Relaxed structures: Pnma YScO3(100) on Pnma YFeO3(100)

1 cell of YScO3(100) on 1 of YFeO3(100), with [001] along [001]; the film is strained by −3.0% and −4.1% in the plane and +2.7% along its normal. The learned potential PET-MAD placed the film on the substrate, for up to three pairs of terminations. DFT then relaxed up to 6 Å on each side of the interface, with the rest of the substrate held and the rest of the film rigid, and the same atoms of each slab alone.

The interface (16 Fe, 90 O, 14 Sc and 30 Y atoms), relaxed in r2SCAN+rVV10:
150
Lattice="5.2531 0 0 0 7.5678 0 0 0 56" pbc="T T F"
O 4.383 0.147 7.228
O 4.384 3.639 7.227
O 2.104 1.893 7.841
Y 5.132 5.677 7.85
Fe 2.768 0.129 8.198
Fe 2.768 3.657 8.198
O 2.956 5.675 8.172
Y 5.227 1.895 8.326
O 1.089 4.178 9.169
O 1.091 7.174 9.169
O 3.648 0.385 9.874
O 3.651 3.394 9.872
Y 2.499 5.676 10.466
O 0.587 1.892 10.624
Fe 0.037 0.031 10.851
Fe 0.037 3.754 10.851
O 4.733 5.676 10.97
Y 2.74 1.891 11.265
O 1.603 4.21 11.975
O 1.602 7.141 11.975
O 4.244 0.429 12.541
O 4.244 3.355 12.541
Y 0.099 5.676 13.241
O 2.045 1.892 13.416
Fe 2.627 0 13.634
Fe 2.627 3.784 13.634
O 3.208 5.676 13.851
Y 5.154 1.892 14.026
O 1.009 4.213 14.726
O 1.009 7.139 14.726
O 3.636 0.429 15.335
O 3.636 3.355 15.335
Y 2.527 5.676 16.035
O 0.582 1.892 16.211
Fe 0 0 16.428
Fe 0 3.784 16.428
O 4.672 5.676 16.645
Y 2.726 1.892 16.82
O 1.617 4.213 17.52
O 1.617 7.139 17.52
O 4.244 0.429 18.129
O 4.244 3.355 18.129
Y 0.099 5.676 18.83
O 2.045 1.892 19.005
Fe 2.627 0 19.222
Fe 2.627 3.784 19.222
O 3.208 5.676 19.439
Y 5.154 1.892 19.614
O 1.009 4.213 20.315
O 1.009 7.139 20.315
O 3.636 0.429 20.923
O 3.636 3.355 20.923
Y 2.527 5.676 21.624
O 0.582 1.892 21.799
Fe 0 0 22.016
Fe 0 3.784 22.016
O 4.672 5.676 22.233
Y 2.726 1.892 22.408
O 1.617 4.213 23.109
O 1.617 7.139 23.109
O 4.247 0.433 23.703
O 4.246 3.351 23.703
Y 0.108 5.676 24.406
O 2.059 1.892 24.585
Fe 2.636 3.786 24.791
Fe 2.636 7.567 24.791
O 3.215 5.676 24.988
Y 5.167 1.893 25.174
O 1.018 4.213 25.874
O 1.019 7.139 25.874
O 3.652 0.428 26.487
O 3.652 3.356 26.486
Y 2.531 5.676 27.167
O 0.603 1.892 27.339
Fe 0.018 0.003 27.575
Fe 0.017 3.782 27.575
O 4.662 5.676 27.784
Y 2.742 1.892 27.944
O 1.633 4.249 28.648
O 1.633 7.103 28.648
O 4.299 0.451 29.303
O 4.297 3.333 29.302
Y 0.1 5.677 29.965
O 1.967 1.892 30.094
Sc 2.626 0 30.437
Sc 2.626 3.784 30.436
O 3.308 5.676 30.739
Y 5.166 1.893 30.825
O 0.952 4.269 31.525
O 0.954 7.082 31.526
O 3.585 0.484 32.23
O 3.584 3.301 32.231
Y 2.528 5.676 32.907
O 0.69 1.892 32.982
Sc 0.003 0.002 33.332
Sc 0.003 3.783 33.332
O 4.57 5.676 33.667
Y 2.725 1.892 33.768
O 1.676 4.264 34.441
O 1.676 7.088 34.442
O 4.301 0.482 35.151
O 4.302 3.302 35.151
Y 0.095 5.676 35.829
O 1.938 1.892 35.919
Sc 2.624 0 36.26
Sc 2.624 3.785 36.26
O 3.311 5.676 36.602
Y 5.154 1.893 36.693
O 0.949 4.268 37.371
O 0.948 7.085 37.371
O 3.573 0.481 38.086
O 3.576 3.302 38.085
Y 2.528 5.677 38.762
O 0.685 1.892 38.853
Sc 5.251 0 39.194
Sc 5.252 3.784 39.195
O 4.565 5.676 39.537
Y 2.722 1.892 39.627
O 1.675 4.268 40.305
O 1.674 7.085 40.305
O 4.301 0.482 41.018
O 4.302 3.302 41.019
Y 0.095 5.676 41.696
O 1.938 1.892 41.787
Sc 2.624 0 42.128
Sc 2.624 3.785 42.128
O 3.311 5.676 42.47
Y 5.154 1.893 42.56
O 0.949 4.268 43.238
O 0.948 7.085 43.239
O 3.577 0.491 43.918
O 3.579 3.292 43.917
Y 2.512 5.678 44.606
O 0.669 1.893 44.769
Sc 5.219 3.799 45.053
Sc 5.219 7.553 45.053
O 4.534 5.677 45.424
Y 2.754 1.893 45.502
O 1.663 4.253 46.138
O 1.661 7.099 46.14
O 4.2 0.492 46.791
O 4.2 3.293 46.79
Y 5.216 5.679 47.673
O 2.188 1.895 47.837
Sc 2.488 3.907 47.925
Sc 2.487 7.448 47.927
Y 0.052 1.895 48.197
O 3.23 5.678 48.437
O 0.698 3.938 48.817
O 0.698 7.419 48.818

The strained slab of Pnma YScO3(100) alone (42 O, 14 Sc and 14 Y atoms), relaxed in r2SCAN+rVV10:
70
Lattice="5.2531 0 0 0 7.5678 0 0 0 33.6" pbc="T T F"
O 4.542 0.154 7.177
O 4.542 3.632 7.175
O 2.009 1.893 7.557
Y 5.192 5.677 7.785
Sc 2.755 0.124 8.061
Sc 2.755 3.662 8.06
O 3.048 5.677 8.143
Y 0.025 1.894 8.326
O 1.044 4.271 9.195
O 1.044 7.08 9.195
O 3.585 3.315 9.849
O 3.584 0.468 9.851
Y 2.492 5.677 10.485
O 0.712 1.892 10.573
Sc 0.026 0.015 10.938
Sc 0.027 3.77 10.938
O 4.578 5.676 11.212
Y 2.735 1.892 11.392
O 1.672 4.273 12.067
O 1.671 7.079 12.068
O 4.298 0.482 12.757
O 4.299 3.302 12.758
Y 0.092 5.676 13.435
O 1.935 1.892 13.526
Sc 2.622 -0.001 13.867
Sc 2.621 3.785 13.867
O 3.308 5.676 14.209
Y 5.151 1.892 14.299
O 0.946 4.268 14.977
O 0.945 7.085 14.977
O 3.571 0.481 15.692
O 3.573 3.302 15.691
Y 2.525 5.677 16.369
O 0.682 1.892 16.459
Sc 5.249 0 16.8
Sc 5.249 3.784 16.801
O 4.562 5.676 17.143
Y 2.719 1.892 17.233
O 1.672 4.268 17.911
O 1.672 7.085 17.911
O 4.298 0.482 18.625
O 4.299 3.302 18.625
Y 0.092 5.676 19.303
O 1.935 1.892 19.393
Sc 2.622 -0.001 19.734
Sc 2.621 3.785 19.734
O 3.308 5.676 20.076
Y 5.151 1.892 20.167
O 0.946 4.268 20.845
O 0.945 7.085 20.845
O 3.574 0.491 21.524
O 3.576 3.292 21.523
Y 2.509 5.678 22.212
O 0.666 1.893 22.375
Sc 5.217 3.799 22.66
Sc 5.216 7.553 22.659
O 4.531 5.677 23.031
Y 2.751 1.893 23.108
O 1.66 4.252 23.744
O 1.658 7.098 23.746
O 4.197 0.492 24.397
O 4.198 3.293 24.396
Y 5.213 5.679 25.279
O 2.185 1.895 25.443
Sc 2.485 3.907 25.532
Sc 2.484 7.448 25.533
Y 0.049 1.894 25.804
O 3.228 5.678 26.043
O 0.696 3.938 26.424
O 0.695 7.419 26.424
